Relaxed crystal structures

CuGaI4 (I-4), relaxed in r2SCAN+D4:
{"group": "I-4", "cell": {"a": 6.143, "c": 11.472}, "sites": [["Ga", "2a", 0, 0, 0], ["Cu", "2c", 0, 0.5, 0.25], ["I", "8g", 0.2457, 0.2434, 0.1272]]}

GaTeI7 (Cm), relaxed in r2SCAN+D4:
{"group": "Cm", "cell": {"a": 14.194, "b": 8.71, "c": 10.772, "beta": 140.27}, "sites": [["Te", "2a", 0.492, 0, 0.318], ["Ga", "2a", 0.7329, 0, 0.1284], ["I", "2a", 0.4729, 0, -0.0319], ["I", "4b", 0.2356, 0.2649, -0.0157], ["I", "2a", 0.3816, 0, 0.4432], ["I", "4b", 0.6979, 0.2301, 0.5483], ["I", "2a", 0.9245, 0, 0.4886]]}

PtGaI7 (Cm), relaxed in r2SCAN+D4:
{"group": "Cm", "cell": {"a": 13.671, "b": 7.922, "c": 9.018, "beta": 132.46}, "sites": [["Pt", "2a", 0.462, 0, 0.257], ["Ga", "2a", 0.7628, 0, 0.1984], ["I", "2a", 0.5003, 0, -0.011], ["I", "4b", 0.2641, 0.2408, 0.0138], ["I", "2a", 0.4321, 0, 0.5177], ["I", "4b", 0.6399, 0.2443, 0.4561], ["I", "2a", 0.9346, 0, 0.5672]]}

Pt2GaI7 (I41), relaxed in r2SCAN+D4:
{"group": "I4_1", "cell": {"a": 10.88, "c": 13.158}, "sites": [["Pt", "8b", 0.9181, 0.1722, 0], ["Ga", "4a", 0, 0, 0.5442], ["I", "4a", 0, 0, 0.1196], ["I", "8b", 1.0044, 0.3246, 0.1348], ["I", "8b", 0.8378, 0.3578, 0.8917], ["I", "8b", 0.152, 0.3744, 0.6954]]}

Pt2GaI5Cl2 (I41), relaxed in r2SCAN+D4:
{"group": "I4_1", "cell": {"a": 10.681, "c": 12.836}, "sites": [["Pt", "8b", 0.9207, 0.1714, 0], ["Ga", "4a", 0, 0, 0.5346], ["I", "4a", 0, 0, 0.1268], ["I", "8b", 0.0122, 0.3257, 0.1356], ["I", "8b", 0.8371, 0.3615, 0.8878], ["Cl", "8b", 0.1313, 0.3886, 0.6969]]}

Ga2TiI6 (P21/c), relaxed in r2SCAN+D4:
{"group": "P2_1/n", "cell": {"a": 7.386, "b": 7.96, "c": 10.874, "beta": 94.11}, "sites": [["Ti", "2a", 0, 0, 0], ["Ga", "4e", 0.97, 0.3769, 0.306], ["I", "4e", 0.1394, 0.0297, 0.2404], ["I", "4e", 0.1652, 0.2963, 0.9398], ["I", "4e", 0.3044, 0.8165, 0.9453]]}

PtGaI7 (P-1), relaxed in r2SCAN+D4:
{"group": "P-1", "cell": {"a": 7.714, "b": 10.997, "c": 10.42, "alpha": 79.47, "beta": 70.52, "gamma": 115.09}, "sites": [["Pt", "2i", 0.1408, 0.9364, 0.855], ["Ga", "2i", 0.888, 0.6645, 0.7002], ["I", "2i", 0.9263, 0.0805, 0.8723], ["I", "2i", 0.7502, 0.6722, 0.9653], ["I", "2i", 0.1924, 0.9451, 0.5854], ["I", "2i", 0.3504, 0.797, 0.855], ["I", "2i", 0.5192, 0.185, 0.7424], ["I", "2i", 0.0174, 0.4909, 0.6962], ["I", "2i", 0.637, 0.6354, 0.5903]]}

GaRhI6 (Fdd2), relaxed in r2SCAN+D4:
{"group": "Fdd2", "cell": {"a": 8.106, "b": 11.377, "c": 23.879}, "sites": [["Rh", "8a", 0, 0, 0], ["Ga", "8a", 0, 0, 0.1676], ["I", "16b", 0.2293, -0.0054, 0.0808], ["I", "16b", 0.0014, 0.2355, -0.0036], ["I", "16b", 0.2399, -0.0065, 0.9229]]}

GaRhI6 (Fdd2), relaxed in r2SCAN:
{"group": "Fdd2", "cell": {"a": 8.239, "b": 11.484, "c": 24.057}, "sites": [["Rh", "8a", 0, 0, 0], ["Ga", "8a", 0, 0, 0.1678], ["I", "16b", 0.2245, -0.0057, 0.0808], ["I", "16b", 0.0001, 0.2339, -0.0042], ["I", "16b", 0.2377, -0.0078, 0.9237]]}

GaRhI6 (F222), relaxed in r2SCAN+D4:
{"group": "F222", "cell": {"a": 8.122, "b": 11.356, "c": 23.931}, "sites": [["Rh", "8g", 0, 0, 0.0825], ["Ga", "8h", 0.25, 0.25, 0.1652], ["I", "8e", 0.2232, 0, 0], ["I", "8j", 0.0139, 0.25, 0.25], ["I", "16k", 1.0012, 0.2358, 0.0855], ["I", "16k", 0.2422, 0.0062, 0.1584]]}

GaIrI6 (F222), relaxed in r2SCAN+D4:
{"group": "F222", "cell": {"a": 8.13, "b": 11.37, "c": 23.982}, "sites": [["Ir", "8g", 0, 0, 0.0826], ["Ga", "8h", 0.25, 0.25, 0.1655], ["I", "8e", 0.2223, 0, 0], ["I", "8j", 0.0134, 0.25, 0.25], ["I", "16k", 0.0017, 0.235, 0.0852], ["I", "16k", 0.2406, 0.0062, 0.1584]]}

PtGaI5Cl2 (P-1), relaxed in r2SCAN+D4:
{"group": "P-1", "cell": {"a": 7.567, "b": 10.168, "c": 10.021, "alpha": 74.39, "beta": 71.61, "gamma": 108.31}, "sites": [["Pt", "2i", 0.1482, 0.9315, 0.8557], ["Ga", "2i", 0.9306, 0.6537, 0.7012], ["I", "2i", 0.9058, 0.0793, 0.8649], ["I", "2i", 0.8093, 0.6532, 0.977], ["I", "2i", 0.1993, 0.9434, 0.5752], ["I", "2i", 0.3885, 0.7892, 0.8667], ["I", "2i", 0.4815, 0.1978, 0.7216], ["Cl", "2i", 1.0805, 0.5105, 0.6712], ["Cl", "2i", 0.6933, 0.6277, 0.6231]]}
